Relaxed surfaces of KPdSn3 (I4mm)

Miller indices refer to the conventional cell with roughly a = 4.9 Å, c = 11.3 Å. A slab's termination, or an adsorbate's site, needn't be the most stable one. Unless it was free, the lattice is the bulk crystal's, which may come from another functional.

A (001) slab (2 K, 2 Pd and 6 Sn atoms), relaxed in RPBE with the first 6 atoms held:
10
Lattice="4.9591 0 0 0 4.9591 0 0 0 25.7139" pbc="T T F"
K 0 0 6.576
Sn 2.48 2.48 7.641
Sn 2.48 0 9.556
Sn 0 2.48 9.556
Pd 0 0 10.794
K 2.48 2.48 12.42
Sn 0 0 13.554
Sn 2.48 0 15.5
Sn 0 2.48 15.5
Pd 2.48 2.48 16.574

A (001) slab with O added as an adsorbate (2 K, 1 O, 2 Pd and 6 Sn atoms), relaxed in RPBE with the first 6 atoms held:
11
Lattice="4.9591 0 0 0 4.9591 0 0 0 25.7139" pbc="T T F"
Pd 2.48 2.48 6.674
Sn 2.48 0 7.74
Sn 0 2.48 7.74
Sn 0 0 9.69
K 2.48 2.48 10.794
Pd 0 0 12.42
Sn 2.493 0 13.679
Sn 0.13 2.48 13.65
Sn 2.673 2.48 15.494
O 2.15 2.48 17.397
K 0.944 0 17.544

A (001) slab with O added as an adsorbate (2 K, 1 O, 2 Pd and 6 Sn atoms), relaxed in RPBE with the first 6 atoms held:
11
Lattice="4.9591 0 0 0 4.9591 0 0 0 25.7139" pbc="T T F"
Pd 2.48 2.48 6.674
Sn 2.48 0 7.74
Sn 0 2.48 7.74
Sn 0 0 9.69
K 2.48 2.48 10.794
Pd 0 0 12.42
Sn 4.88 2.471 13.661
Sn 2.471 4.88 13.661
Sn 2.359 2.359 15.485
O 2.659 2.659 17.405
K 4.539 4.539 17.438

A (001) slab with O added as an adsorbate (2 K, 1 O, 2 Pd and 6 Sn atoms), relaxed in RPBE with the first 6 atoms held:
11
Lattice="4.9591 0 0 0 4.9591 0 0 0 25.7139" pbc="T T F"
Pd 2.48 2.48 6.674
Sn 2.48 0 7.74
Sn 0 2.48 7.74
Sn 0 0 9.69
K 2.48 2.48 10.794
Pd 0 0 12.42
Sn 2.48 0 13.665
Sn 0 2.48 13.665
Sn 2.48 2.48 15.487
K 0 0 17.397
O 2.48 2.48 17.448

A (001) slab with O added as an adsorbate (2 K, 1 O, 2 Pd and 6 Sn atoms), relaxed in RPBE with the first 6 atoms held:
11
Lattice="4.9591 0 0 0 4.9591 0 0 0 25.7139" pbc="T T F"
Pd 2.48 2.48 6.674
Sn 2.48 0 7.74
Sn 0 2.48 7.74
Sn 0 0 9.69
K 2.48 2.48 10.794
Pd 0 0 12.42
Sn 2.48 4.765 13.478
Sn 0 2.472 13.688
O 2.48 0.26 15.541
Sn 2.48 2.386 15.708
K 0 4.863 16.616

A (001) slab (2 K, 2 Pd and 6 Sn atoms), relaxed in RPBE with the first 6 atoms held:
10
Lattice="4.9591 0 0 0 4.9591 0 0 0 25.7139" pbc="T T F"
Pd 2.48 2.48 6.674
Sn 2.48 0 7.74
Sn 0 2.48 7.74
Sn 0 0 9.69
K 2.48 2.48 10.794
Pd 0 0 12.42
Sn 2.475 0 13.659
Sn 4.951 2.48 13.654
Sn 2.468 2.48 15.556
K 4.943 0 16.615

A (001) slab with CO added as an adsorbate (1 C, 2 K, 1 O, 2 Pd and 6 Sn atoms), relaxed in RPBE with the first 6 atoms held:
12
Lattice="4.9591 0 0 0 4.9591 0 0 0 25.7139" pbc="T T F"
K 0 0 6.576
Sn 2.48 2.48 7.641
Sn 2.48 0 9.556
Sn 0 2.48 9.556
Pd 0 0 10.794
K 2.48 2.48 12.42
Sn 4.926 0.01 13.51
Sn 0.115 2.479 15.434
Sn 2.476 4.925 15.464
Pd 2.583 2.448 16.693
C 2.861 2.351 18.653
O 3.014 2.289 19.793

A (001) slab with CO added as an adsorbate (1 C, 2 K, 1 O, 2 Pd and 6 Sn atoms), relaxed in RPBE with the first 6 atoms held:
12
Lattice="4.9591 0 0 0 4.9591 0 0 0 25.7139" pbc="T T F"
Pd 2.48 2.48 6.674
Sn 2.48 0 7.74
Sn 0 2.48 7.74
Sn 0 0 9.69
K 2.48 2.48 10.794
Pd 0 0 12.42
Sn 2.48 0.014 13.663
Sn 0 2.483 13.659
Sn 2.48 2.504 15.55
K 0 0.03 16.709
C 0 2.113 19.089
O 0 3.054 19.747
